Relaxed structures from a DFT study of cyclo[CH2CH2CH2CHCH] adsorbed on Al-terminated Al3Ti(110)

They can include metastable forms and reference structures, such as a clean host or a free molecule. Learned potentials proposed many of the starting structures, and made any amorphous part.

A slab (Al66C5H8Ti18), relaxed in rev-vdW-DF2 with the first 48 atoms held:
97
Lattice="10.842 0 0 -2.7105 12.9145 0 0 0 25" pbc="T T F"
Al 1.355 2.152 6
Al 4.066 2.152 6
Al 6.776 2.152 6
Al 9.487 2.152 6
Al -1.355 6.457 6
Al 1.355 6.457 6
Al 4.066 6.457 6
Al 6.776 6.457 6
Al -1.355 10.762 6
Al 1.355 10.762 6
Al 4.066 10.762 6
Al 6.776 10.762 6
Al 0 0 7.355
Ti 2.711 0 7.355
Al 5.421 0 7.355
Ti 8.132 0 7.355
Ti 0 4.305 7.355
Al 2.71 4.305 7.355
Ti 5.421 4.305 7.355
Al 8.132 4.305 7.355
Al 0 8.61 7.355
Ti 2.711 8.61 7.355
Al 5.421 8.61 7.355
Ti 8.131 8.61 7.355
Al 1.355 2.152 8.71
Al 4.066 2.152 8.71
Al 6.776 2.152 8.71
Al 9.487 2.152 8.71
Al -1.355 6.457 8.71
Al 1.355 6.457 8.71
Al 4.066 6.457 8.71
Al 6.776 6.457 8.71
Al -1.355 10.762 8.71
Al 1.355 10.762 8.71
Al 4.066 10.762 8.71
Al 6.776 10.762 8.71
Ti 0 0 10.066
Al 2.711 0 10.066
Ti 5.421 0 10.066
Al 8.132 0 10.066
Al 0 4.305 10.066
Ti 2.71 4.305 10.066
Al 5.421 4.305 10.066
Ti 8.132 4.305 10.066
Ti 0 8.61 10.066
Al 2.711 8.61 10.066
Ti 5.421 8.61 10.066
Al 8.131 8.61 10.066
Al 1.355 2.151 11.404
Al 4.067 2.155 11.407
Al 6.775 2.156 11.408
Al 9.488 2.152 11.405
Al 4.066 6.457 11.378
Al 6.776 6.458 11.378
Al -1.354 10.761 11.403
Al 1.354 10.76 11.403
Al 4.062 10.768 11.41
Al 6.781 10.769 11.41
Al -1.352 6.452 11.469
Al 1.352 6.452 11.469
Ti 0 4.269 12.735
Ti 8.131 0.009 12.788
Ti 5.421 4.31 12.77
Ti 2.727 8.62 12.758
Ti 8.115 8.62 12.757
Ti 0.001 12.909 12.789
Al 0 8.539 12.941
Al 5.421 8.644 12.94
Al 0 0.005 12.968
Al 2.704 4.333 12.963
Al 8.138 4.332 12.96
Al 2.711 12.912 12.971
Al 4.101 6.485 14.013
Al 6.742 6.485 14.012
Al 1.357 2.167 14.059
Al 4.066 2.153 14.062
Al 6.774 2.158 14.061
Al 9.487 2.171 14.06
Al -1.357 10.743 14.052
Al 1.359 10.741 14.052
Al 4.064 10.759 14.069
Al 6.778 10.761 14.067
Al 1.442 6.503 14.249
Al 9.4 6.501 14.246
C -0.782 6.245 16.154
C 0.776 6.269 16.156
H -0.068 8.959 16.214
H 1.196 5.303 16.487
H 9.667 5.259 16.456
H 8.668 7.853 16.839
H 2.098 7.957 16.79
C -1.226 7.365 17.121
C 1.183 7.424 17.101
C -0.045 8.341 17.132
H -0.053 9.028 17.992
H -1.365 6.95 18.137
H 1.37 7.029 18.116

A slab (Al66C5H8Ti18), relaxed in rev-vdW-DF2 with the first 48 atoms held:
97
Lattice="10.842 0 0 -2.7105 12.9145 0 0 0 25" pbc="T T F"
Al 1.355 2.152 6
Al 4.066 2.152 6
Al 6.776 2.152 6
Al 9.487 2.152 6
Al -1.355 6.457 6
Al 1.355 6.457 6
Al 4.066 6.457 6
Al 6.776 6.457 6
Al -1.355 10.762 6
Al 1.355 10.762 6
Al 4.066 10.762 6
Al 6.776 10.762 6
Al 0 0 7.355
Ti 2.711 0 7.355
Al 5.421 0 7.355
Ti 8.132 0 7.355
Ti 0 4.305 7.355
Al 2.71 4.305 7.355
Ti 5.421 4.305 7.355
Al 8.132 4.305 7.355
Al 0 8.61 7.355
Ti 2.711 8.61 7.355
Al 5.421 8.61 7.355
Ti 8.131 8.61 7.355
Al 1.355 2.152 8.71
Al 4.066 2.152 8.71
Al 6.776 2.152 8.71
Al 9.487 2.152 8.71
Al -1.355 6.457 8.71
Al 1.355 6.457 8.71
Al 4.066 6.457 8.71
Al 6.776 6.457 8.71
Al -1.355 10.762 8.71
Al 1.355 10.762 8.71
Al 4.066 10.762 8.71
Al 6.776 10.762 8.71
Ti 0 0 10.066
Al 2.711 0 10.066
Ti 5.421 0 10.066
Al 8.132 0 10.066
Al 0 4.305 10.066
Ti 2.71 4.305 10.066
Al 5.421 4.305 10.066
Ti 8.132 4.305 10.066
Ti 0 8.61 10.066
Al 2.711 8.61 10.066
Ti 5.421 8.61 10.066
Al 8.131 8.61 10.066
Al 1.355 2.152 11.409
Al 4.064 2.154 11.408
Al 6.776 2.153 11.408
Al 9.486 2.151 11.411
Al -1.355 6.457 11.41
Al 1.358 6.456 11.409
Al 4.067 6.458 11.412
Al 6.778 6.458 11.409
Al -1.354 10.761 11.387
Al 1.354 10.761 11.409
Al 4.064 10.764 11.39
Al 6.777 10.764 11.41
Ti 2.708 0 12.78
Ti 8.126 -0.001 12.772
Ti 0 4.303 12.785
Ti 5.42 4.305 12.783
Ti 2.712 8.608 12.78
Ti 8.134 8.617 12.78
Al 5.416 0.009 12.957
Al 2.71 4.305 12.96
Al 8.131 4.302 12.962
Al 0.003 8.598 12.955
Al 5.428 8.619 12.99
Al 8.124 12.905 12.97
Al -1.342 10.75 14.014
Al 4.053 10.769 14.02
Al 9.482 2.148 14.065
Al 1.353 2.154 14.062
Al 4.064 2.153 14.063
Al 6.777 2.151 14.06
Al 1.356 6.456 14.065
Al 4.067 6.455 14.064
Al 6.778 6.452 14.057
Al 9.483 6.46 14.064
Al 1.355 10.761 14.06
Al 6.775 10.782 14.133
H 6.404 8.405 16.361
H 8.284 11.804 16.638
H 5.729 12.222 16.642
H 8.634 9.144 16.742
H 4.535 9.823 16.807
C 7.534 11.038 16.849
C 6.199 11.26 16.857
C 6.504 8.937 17.324
C 7.87 9.657 17.351
C 5.447 10.062 17.38
H 6.389 8.195 18.125
H 8.278 9.733 18.376
H 5.117 10.271 18.416

A slab (Al66C5H8Ti18), relaxed in rev-vdW-DF2 with the first 48 atoms held:
97
Lattice="10.842 0 0 -2.7105 12.9145 0 0 0 25" pbc="T T F"
Al 1.355 2.152 6
Al 4.066 2.152 6
Al 6.776 2.152 6
Al 9.487 2.152 6
Al -1.355 6.457 6
Al 1.355 6.457 6
Al 4.066 6.457 6
Al 6.776 6.457 6
Al -1.355 10.762 6
Al 1.355 10.762 6
Al 4.066 10.762 6
Al 6.776 10.762 6
Al 0 0 7.355
Ti 2.711 0 7.355
Al 5.421 0 7.355
Ti 8.132 0 7.355
Ti 0 4.305 7.355
Al 2.71 4.305 7.355
Ti 5.421 4.305 7.355
Al 8.132 4.305 7.355
Al 0 8.61 7.355
Ti 2.711 8.61 7.355
Al 5.421 8.61 7.355
Ti 8.131 8.61 7.355
Al 1.355 2.152 8.71
Al 4.066 2.152 8.71
Al 6.776 2.152 8.71
Al 9.487 2.152 8.71
Al -1.355 6.457 8.71
Al 1.355 6.457 8.71
Al 4.066 6.457 8.71
Al 6.776 6.457 8.71
Al -1.355 10.762 8.71
Al 1.355 10.762 8.71
Al 4.066 10.762 8.71
Al 6.776 10.762 8.71
Ti 0 0 10.066
Al 2.711 0 10.066
Ti 5.421 0 10.066
Al 8.132 0 10.066
Al 0 4.305 10.066
Ti 2.71 4.305 10.066
Al 5.421 4.305 10.066
Ti 8.132 4.305 10.066
Ti 0 8.61 10.066
Al 2.711 8.61 10.066
Ti 5.421 8.61 10.066
Al 8.131 8.61 10.066
Al 1.355 2.153 11.411
Al 4.068 2.151 11.391
Al 6.776 2.152 11.406
Al 9.485 2.155 11.385
Al -1.355 6.458 11.408
Al 1.354 6.457 11.409
Al 4.065 6.457 11.411
Al 6.774 6.458 11.409
Al -1.355 10.763 11.412
Al 1.354 10.762 11.409
Al 4.068 10.761 11.408
Al 6.777 10.762 11.41
Ti 2.714 0.007 12.78
Ti 8.133 0 12.778
Ti -0.005 4.302 12.777
Ti 5.419 4.304 12.781
Ti 2.71 8.61 12.784
Ti 8.131 8.611 12.784
Al 0.006 0.009 12.984
Al 2.704 4.293 12.981
Al 8.127 4.315 12.957
Al -0.001 8.613 12.963
Al 5.42 8.61 12.961
Al 2.715 12.905 12.951
Al 4.078 2.138 14.022
Al 9.475 2.163 14.01
Al 1.347 2.159 14.131
Al 6.776 2.15 14.055
Al -1.354 6.457 14.059
Al 1.353 6.458 14.059
Al 4.063 6.459 14.063
Al 6.774 6.459 14.064
Al -1.354 10.764 14.066
Al 1.352 10.767 14.062
Al 4.067 10.763 14.063
Al 6.778 10.76 14.063
H 10.153 0.623 16.635
H 1.987 0.725 16.592
H 9.377 2.864 16.648
H 2.571 3.262 16.582
H 0.214 4.512 16.594
C 1.285 1.528 16.824
C 1.588 2.846 16.819
C -0.114 1.275 17.318
C 0.445 3.695 17.3
C 10.114 2.694 17.452
H -0.072 0.742 18.284
H 0.717 4.177 18.256
H 9.574 2.824 18.4

A slab (Al66C5H8Ti18), relaxed in rev-vdW-DF2 with the first 48 atoms held:
97
Lattice="10.842 0 0 -2.7105 12.9145 0 0 0 25" pbc="T T F"
Al 1.355 2.152 6
Al 4.066 2.152 6
Al 6.776 2.152 6
Al 9.487 2.152 6
Al -1.355 6.457 6
Al 1.355 6.457 6
Al 4.066 6.457 6
Al 6.776 6.457 6
Al -1.355 10.762 6
Al 1.355 10.762 6
Al 4.066 10.762 6
Al 6.776 10.762 6
Al 0 0 7.355
Ti 2.711 0 7.355
Al 5.421 0 7.355
Ti 8.132 0 7.355
Ti 0 4.305 7.355
Al 2.71 4.305 7.355
Ti 5.421 4.305 7.355
Al 8.132 4.305 7.355
Al 0 8.61 7.355
Ti 2.711 8.61 7.355
Al 5.421 8.61 7.355
Ti 8.131 8.61 7.355
Al 1.355 2.152 8.71
Al 4.066 2.152 8.71
Al 6.776 2.152 8.71
Al 9.487 2.152 8.71
Al -1.355 6.457 8.71
Al 1.355 6.457 8.71
Al 4.066 6.457 8.71
Al 6.776 6.457 8.71
Al -1.355 10.762 8.71
Al 1.355 10.762 8.71
Al 4.066 10.762 8.71
Al 6.776 10.762 8.71
Ti 0 0 10.066
Al 2.711 0 10.066
Ti 5.421 0 10.066
Al 8.132 0 10.066
Al 0 4.305 10.066
Ti 2.71 4.305 10.066
Al 5.421 4.305 10.066
Ti 8.132 4.305 10.066
Ti 0 8.61 10.066
Al 2.711 8.61 10.066
Ti 5.421 8.61 10.066
Al 8.131 8.61 10.066
Al 1.356 2.153 11.412
Al 4.067 2.153 11.408
Al 6.776 2.152 11.41
Al 9.489 2.151 11.409
Al -1.356 6.457 11.409
Al 1.353 6.459 11.39
Al 4.066 6.459 11.41
Al 6.777 6.456 11.388
Al -1.358 10.763 11.408
Al 1.355 10.762 11.408
Al 4.064 10.761 11.411
Al 6.776 10.762 11.409
Ti 2.71 -0.001 12.783
Ti 0.001 4.303 12.78
Ti 5.423 4.312 12.78
Ti 2.704 8.608 12.772
Ti 8.129 8.609 12.78
Ti 5.421 12.912 12.785
Al -0.001 0 12.96
Al 2.717 4.313 12.99
Al 8.134 4.293 12.955
Al -0.005 8.618 12.956
Al 5.413 8.599 12.971
Al 2.71 12.911 12.962
Al 6.789 6.445 14.015
Al 1.342 6.463 14.019
Al 1.357 2.149 14.064
Al 4.067 2.145 14.056
Al 6.773 2.154 14.063
Al 9.487 2.151 14.065
Al -1.356 6.456 14.06
Al 4.064 6.475 14.133
Al -1.358 10.762 14.063
Al 1.356 10.759 14.06
Al 4.061 10.757 14.065
Al 6.774 10.763 14.062
H 3.845 4.054 16.366
H 5.524 7.559 16.636
H 2.949 7.831 16.647
H 6.026 4.925 16.744
H 1.898 5.364 16.796
C 4.818 6.752 16.849
C 3.472 6.897 16.858
C 3.911 4.595 17.326
C 5.233 5.394 17.352
C 2.789 5.656 17.376
H 3.841 3.851 18.131
H 5.637 5.495 18.377
H 2.44 5.844 18.409

A slab (Al66C5H8Ti18), relaxed in rev-vdW-DF2 with the first 48 atoms held:
97
Lattice="10.842 0 0 -2.7105 12.9145 0 0 0 25" pbc="T T F"
Al 1.355 2.152 6
Al 4.066 2.152 6
Al 6.776 2.152 6
Al 9.487 2.152 6
Al -1.355 6.457 6
Al 1.355 6.457 6
Al 4.066 6.457 6
Al 6.776 6.457 6
Al -1.355 10.762 6
Al 1.355 10.762 6
Al 4.066 10.762 6
Al 6.776 10.762 6
Al 0 0 7.355
Ti 2.711 0 7.355
Al 5.421 0 7.355
Ti 8.132 0 7.355
Ti 0 4.305 7.355
Al 2.71 4.305 7.355
Ti 5.421 4.305 7.355
Al 8.132 4.305 7.355
Al 0 8.61 7.355
Ti 2.711 8.61 7.355
Al 5.421 8.61 7.355
Ti 8.131 8.61 7.355
Al 1.355 2.152 8.71
Al 4.066 2.152 8.71
Al 6.776 2.152 8.71
Al 9.487 2.152 8.71
Al -1.355 6.457 8.71
Al 1.355 6.457 8.71
Al 4.066 6.457 8.71
Al 6.776 6.457 8.71
Al -1.355 10.762 8.71
Al 1.355 10.762 8.71
Al 4.066 10.762 8.71
Al 6.776 10.762 8.71
Ti 0 0 10.066
Al 2.711 0 10.066
Ti 5.421 0 10.066
Al 8.132 0 10.066
Al 0 4.305 10.066
Ti 2.71 4.305 10.066
Al 5.421 4.305 10.066
Ti 8.132 4.305 10.066
Ti 0 8.61 10.066
Al 2.711 8.61 10.066
Ti 5.421 8.61 10.066
Al 8.131 8.61 10.066
Al 1.356 2.152 11.411
Al 4.068 2.151 11.385
Al 6.776 2.152 11.405
Al 9.484 2.154 11.391
Al -1.354 6.457 11.409
Al 1.355 6.457 11.412
Al 4.066 6.458 11.41
Al 6.775 6.459 11.408
Al -1.354 10.762 11.41
Al 1.355 10.762 11.408
Al 4.068 10.761 11.408
Al 6.778 10.763 11.41
Ti 2.716 0.004 12.778
Ti 8.134 0.001 12.781
Ti -0.003 4.298 12.779
Ti 5.42 4.305 12.777
Ti 2.711 8.609 12.784
Ti 8.132 8.61 12.784
Al 0.007 0.012 12.982
Al 2.705 4.297 12.983
Al 8.128 4.314 12.951
Al 0.001 8.608 12.963
Al 5.422 8.61 12.961
Al 2.716 12.905 12.957
Al 4.079 2.143 14.009
Al 9.475 2.166 14.022
Al 1.364 2.149 14.132
Al 6.777 2.155 14.054
Al -1.352 6.453 14.062
Al 1.354 6.456 14.065
Al 4.065 6.46 14.063
Al 6.775 6.456 14.063
Al -1.352 10.762 14.06
Al 1.354 10.763 14.059
Al 4.068 10.761 14.064
Al 6.78 10.76 14.063
H 0.2 1.033 16.586
H 0.663 3.595 16.571
H 3.331 3.816 16.598
H -0.093 12.815 16.604
H 4.224 1.622 16.667
C 1.163 1.497 16.818
C 1.402 2.828 16.811
C 2.344 0.708 17.306
C 2.788 3.154 17.297
C 3.467 1.767 17.458
H 2.094 0.217 18.263
H 2.725 3.704 18.252
H 3.998 1.676 18.414
